Relaxed surfaces of Y3MgN (Pm-3m)

Miller indices refer to the conventional cell with roughly a = 4.9 Å. A slab's termination, or an adsorbate's site, needn't be the most stable one. Unless it was free, the lattice is the bulk crystal's, which may come from another functional.

A (100) slab with N added as an adsorbate (Mg4N5Y12), relaxed in RPBE with the first 10 atoms held:
21
Lattice="4.9257 4.9257 0 -4.9257 4.9257 0 0 0 22.6885" pbc="T T F"
Mg 0 0 6.627
Y -2.463 2.463 6.575
Y 2.463 2.463 6.575
Mg 0 4.926 6.627
N -2.463 2.463 8.863
Y 0 2.463 8.863
N 2.463 2.463 8.863
Y -2.463 4.926 8.863
Y 2.463 4.926 8.863
Y 0 7.389 8.863
Mg 0 0 11.335
Y -2.463 2.463 11.305
Y 2.463 2.463 11.305
Mg 0 4.926 11.33
N -2.463 2.464 13.614
N 2.463 2.464 13.614
Y 0 2.568 13.796
Y -2.358 4.926 13.796
Y 2.358 4.926 13.796
Y 0 7.284 13.796
N 0 4.927 13.974

A (100) slab with O added as an adsorbate (Mg4N4OY12), relaxed in RPBE with the first 10 atoms held:
21
Lattice="4.9257 4.9257 0 -4.9257 4.9257 0 0 0 22.6885" pbc="T T F"
Mg 0 0 6.627
Y -2.463 2.463 6.575
Y 2.463 2.463 6.575
Mg 0 4.926 6.627
N -2.463 2.463 8.863
Y 0 2.463 8.863
N 2.463 2.463 8.863
Y -2.463 4.926 8.863
Y 2.463 4.926 8.863
Y 0 7.389 8.863
Mg 0 0 11.227
Y -2.463 2.463 11.337
Y 2.463 2.463 11.337
Mg 0 4.926 11.367
N -2.463 2.463 13.66
N 2.463 2.463 13.66
Y 0 2.375 13.84
Y -2.551 4.926 13.84
Y 2.551 4.926 13.84
Y 0 7.477 13.84
O 0 0 14.316

A (100) slab with O added as an adsorbate (Mg4N4OY12), relaxed in RPBE with the first 10 atoms held:
21
Lattice="4.9257 4.9257 0 -4.9257 4.9257 0 0 0 22.6885" pbc="T T F"
Y 0 2.463 6.379
Y -2.463 4.926 6.379
Y 2.463 4.926 6.379
Y 0 7.389 6.379
N -2.463 2.463 6.532
N 2.463 2.463 6.532
Mg 0 0 8.863
Y -2.463 2.463 8.863
Y 2.463 2.463 8.863
Mg 0 4.926 8.863
Y 0.002 2.585 11.289
Y -2.561 4.926 11.275
Y 0.002 7.267 11.289
N -2.446 2.501 11.414
Y 2.591 4.926 11.425
N -2.446 7.35 11.414
Mg 4.881 4.926 13.629
Y -2.434 2.721 13.698
Mg 0.301 4.926 13.657
Y -2.434 7.13 13.698
O -2.862 4.926 13.752

A (100) slab with MgY beyond the crystal's formula (Mg3N2Y7), relaxed in r2SCAN:
12
Lattice="4.8802 0 0 0 4.8802 0 0 0 25.0604" pbc="T T F"
Y 2.44 2.44 7.835
Mg 0 0 7.896
Y 2.44 0 10.142
Y 0 2.44 10.142
N 2.44 2.44 10.081
Mg 0 0 12.53
Y 2.44 2.44 12.53
Y 2.44 0 14.918
Y 0 2.44 14.918
N 2.44 2.44 14.979
Mg 0 0 17.164
Y 2.44 2.44 17.225

A (100) slab with Mg4Y8 beyond the crystal's formula (Mg6N2Y14), relaxed in r2SCAN:
22
Lattice="4.8802 0 0 0 9.7604 0 0 0 25.0604" pbc="T T F"
Y 2.44 7.32 7.538
Y 2.44 2.44 7.756
Mg 0 4.906 7.828
Mg 0 9.735 7.828
N 2.44 2.44 10.02
Y 0 7.32 10.035
Y 2.44 0.034 10.058
Y 0 2.44 10.056
Y 2.44 4.846 10.058
Y 2.44 2.44 12.41
Mg 0 0 12.53
Mg 0 4.88 12.53
Y 2.44 7.32 12.65
Y 0 2.44 15.026
Y 2.44 4.914 15.003
Y 0 7.32 15.005
N 2.44 7.32 15.04
Y 2.44 9.726 15.003
Mg 0 0.026 17.233
Mg 0 4.855 17.233
Y 2.44 7.32 17.304
Y 2.44 2.44 17.522

A (100) slab with Mg3Y7 beyond the crystal's formula (Mg4NY10), relaxed in r2SCAN:
15
Lattice="4.8802 0 0 0 4.8802 0 0 0 29.9406" pbc="T T F"
Y 2.44 2.44 7.456
Mg 0 0 7.765
Y 2.44 0 9.974
Y 0 2.44 9.974
Mg 0 0 12.477
Y 2.44 2.44 12.601
Y 2.44 0 14.97
Y 0 2.44 14.97
N 2.44 2.44 14.97
Y 2.44 2.44 17.339
Mg 0 0 17.464
Y 2.44 0 19.966
Y 0 2.44 19.966
Mg 0 0 22.175
Y 2.44 2.44 22.484
